Relaxed surfaces of AsP6In7 (R3)

Miller indices refer to the conventional cell with roughly a = 11.1 Å, c = 10.2 Å. A slab's termination, or an adsorbate's site, needn't be the most stable one. Unless it was free, the lattice is the bulk crystal's, which may come from another functional.

A (14-50) slab (5 As, 35 In and 30 P atoms), relaxed in r2SCAN+rVV10 with the first 14 atoms held:
70
Lattice="10.2414 0 0 -3.4138 16.8982 0 0 0 22.7937" pbc="T T F"
In 4.295 2.446 11.351
P 6.844 2.406 11.392
In 0.845 4.832 11.402
P 3.397 4.834 11.398
P 0.016 7.248 11.387
In 7.709 7.263 11.442
In 4.295 9.603 11.387
P 6.844 9.659 11.402
In 0.794 12.07 11.394
As 3.415 12.07 11.394
In -2.569 14.489 11.386
P -0.017 14.485 11.386
In 4.259 16.889 11.393
P 6.81 16.892 11.397
As 0.116 0.158 6.9
P 6.892 2.539 6.997
P 3.469 4.944 6.999
P 0.119 7.383 7.003
P 6.916 9.825 7
P 3.505 12.185 6.983
P 0.124 14.599 7.016
In 7.868 0.317 7.63
In 7.937 7.614 7.612
In -2.3 14.774 7.639
In 4.473 2.736 7.65
In 1.055 5.143 7.656
In 4.496 9.977 7.655
In 1.097 12.38 7.669
In 7.681 3.537 9.227
In 4.181 5.999 9.227
In 0.834 8.432 9.236
In 7.651 10.836 9.241
In 4.267 13.272 9.18
In 0.836 15.659 9.243
In 0.839 1.171 9.255
P 3.399 1.175 9.313
P -0.009 3.585 9.328
As 6.805 6.009 9.306
P 3.388 8.423 9.304
P -0.035 10.834 9.31
P 6.82 13.255 9.31
P 3.392 15.67 9.314
As 3.401 1.181 13.484
P -0.027 3.602 13.471
In 7.661 3.601 13.545
In 4.242 6.003 13.548
P 6.801 6.011 13.483
In 0.836 8.418 13.537
P 3.394 8.412 13.464
P -0.038 10.825 13.469
P 6.823 13.257 13.474
P 3.402 15.662 13.479
In 0.778 1.176 13.554
In 7.647 10.837 13.561
In 4.272 13.265 13.609
In 0.848 15.602 13.552
In 7.898 0.322 15.139
In 4.472 9.979 15.118
In 1.072 12.368 15.125
In -2.32 14.809 15.129
In 4.543 2.772 15.183
In 1.096 5.115 15.15
In 7.866 7.566 15.157
P 0.075 0.116 15.783
P 6.967 2.562 15.79
P 3.521 4.979 15.79
P 6.885 9.793 15.778
P 3.484 12.183 15.801
P 0.096 14.585 15.784
As 0.111 7.403 15.89

A (21-34) slab (5 As, 35 In and 30 P atoms), relaxed in r2SCAN+rVV10 with the first 14 atoms held:
70
Lattice="7.242 0 0 -2.4143 23.8976 0 0 0 22.8036" pbc="T T F"
P 3.624 0 11.418
In 3.624 2.554 11.39
P 1.222 3.417 11.409
In 1.266 5.964 11.404
As 6.035 6.828 11.4
In 6.034 9.447 11.41
P 3.607 10.235 11.389
In 3.593 12.783 11.351
P 1.2 13.656 11.382
In 1.197 16.209 11.398
P -1.203 17.083 11.411
In -1.213 19.636 11.39
P 3.617 20.472 11.385
In 3.602 23.023 11.452
As -1.357 16.955 6.913
P 1.082 3.348 7.01
P 5.916 6.753 6.979
P 3.502 10.143 7.023
P 1.1 13.553 7.012
P 3.469 20.373 7.002
P 1.046 23.805 6.995
In -1.531 19.44 7.646
In 3.259 22.798 7.609
In 3.29 2.327 7.655
In 0.883 5.767 7.65
In 5.719 9.16 7.676
In 3.312 12.563 7.659
In 0.932 15.973 7.654
In 0.033 2.648 9.245
In 4.836 5.986 9.179
In 2.439 9.405 9.24
In 0.028 12.826 9.23
In 2.439 19.634 9.235
As 0.024 0.025 9.318
P 4.842 3.435 9.309
P 2.439 6.85 9.308
P 0.031 10.272 9.324
P 4.859 13.674 9.308
In 4.865 16.236 9.267
P 2.448 17.078 9.338
P 0.032 20.496 9.321
In 0.082 23.05 9.252
P 0.019 0.025 13.5
In 0.023 2.584 13.549
P 4.848 3.421 13.475
P 2.45 6.843 13.493
In 2.451 9.399 13.549
P 0.042 10.259 13.491
As 4.857 13.674 13.484
P 2.43 17.094 13.469
In 2.439 19.652 13.536
P 0.027 20.513 13.454
In 4.845 5.972 13.618
In 0.09 12.812 13.56
In 4.856 16.295 13.57
In 0.016 23.069 13.56
In 3.281 2.335 15.126
In 0.878 5.753 15.134
In 5.719 9.155 15.136
In 0.9 15.978 15.135
In -1.481 19.41 15.146
In 3.28 12.536 15.196
In 3.285 22.856 15.166
P 1.069 3.331 15.772
P 5.919 6.743 15.818
P 3.487 10.107 15.79
P 1.074 13.562 15.809
P -1.305 16.991 15.79
P 1.052 23.821 15.787
As 3.462 20.368 15.889

A (01-12) slab (3 As, 21 In and 18 P atoms), relaxed in r2SCAN+rVV10 with the first 16 atoms held:
42
Lattice="7.242 0 0 0 11.0625 0 0 0 27.5727" pbc="T T F"
As 0 0 11.371
In 1.201 6.33 11.686
P 6.032 7.107 11.997
In 7.241 2.421 12.37
P 4.814 3.159 12.648
In 6.017 9.443 13.024
P 3.624 10.265 13.322
In 4.8 5.531 13.576
P 2.407 6.329 13.935
In 3.624 1.578 14.262
P 1.222 2.37 14.606
In 2.404 8.686 14.914
P 0.004 9.49 15.257
In 1.266 4.73 15.563
As 6.035 5.531 15.887
In 7.236 0.799 16.202
P 7.049 1.617 7.268
In 1.867 0.339 7.813
P 5.855 8.655 7.902
In 1.074 8.723 8.216
P 4.696 4.763 8.56
In 6.872 3.577 8.787
In 5.94 11.004 8.935
P 3.642 0.858 9.531
In 4.952 7.048 9.637
P 2.504 7.837 10.122
In 3.664 3.292 10.333
P 1.22 3.97 10.743
In 2.486 10.224 11.076
P 4.853 1.632 16.439
In 6.07 7.934 16.939
P 3.654 8.774 17.228
In 4.843 3.887 17.623
P 2.387 4.807 17.934
In 3.829 0.115 18.161
P 1.393 0.813 18.382
In 2.012 7.297 18.424
In 0.768 3.165 18.997
P 7.025 7.893 19.368
In 6.98 10.404 19.546
P 5.719 3.176 19.983
As 5.085 0.936 20.402

A (11-23) slab (4 As, 28 In and 24 P atoms), relaxed in r2SCAN+rVV10 with the first 22 atoms held:
56
Lattice="7.242 0 0 -1.2072 17.1973 0 0 0 25.8402" pbc="T T F"
In 3.602 11.918 10.838
P 1.21 12.79 10.91
In 1.21 15.328 11.192
P 6.05 16.182 11.317
In 0.058 1.514 11.621
As 4.828 2.372 11.722
In 4.826 4.971 12.051
P 2.399 5.755 12.126
In 2.386 8.288 12.398
P -0.007 9.152 12.534
In -0.01 11.683 12.86
P 4.832 12.55 12.98
In 4.821 15.086 13.269
P 2.41 15.917 13.366
In 3.602 1.244 13.743
P 1.21 2.115 13.815
In 1.21 4.654 14.097
P 6.05 5.508 14.222
In 6.093 8.037 14.526
As 3.621 8.895 14.627
In 3.619 11.494 14.956
P 1.192 12.278 15.031
P 4.904 2.568 7.405
P 0.034 16.528 7.613
P 2.405 6.069 7.773
In 7.129 1.525 8.056
P -0.044 9.455 8.186
In 4.606 4.912 8.305
As 4.663 12.846 8.542
In 2.188 8.397 8.69
P 1.863 16.357 8.9
In 5.546 15.232 9.007
In -0.27 11.769 9.104
In 3.638 1.592 9.446
P 1.341 2.674 9.749
In 1.261 5.18 9.887
P 6.083 5.985 10.068
In 6.072 8.521 10.292
P 3.669 9.383 10.478
In 1.208 14.831 15.38
P 6.042 15.699 15.44
In 0.017 1.037 15.835
P 4.834 1.857 15.893
In 4.795 4.382 16.218
P 2.385 5.262 16.281
In -0.4 11.108 16.584
In 2.577 7.785 16.787
P 0.058 8.625 16.838
In 4.504 14.431 16.971
P 4.618 11.936 17.312
In 3.243 0.647 17.421
In 0.791 4.007 17.781
As 2.201 15.274 17.815
In 5.286 7.341 17.916
P 1.01 1.529 18.154
P 5.81 4.924 18.514
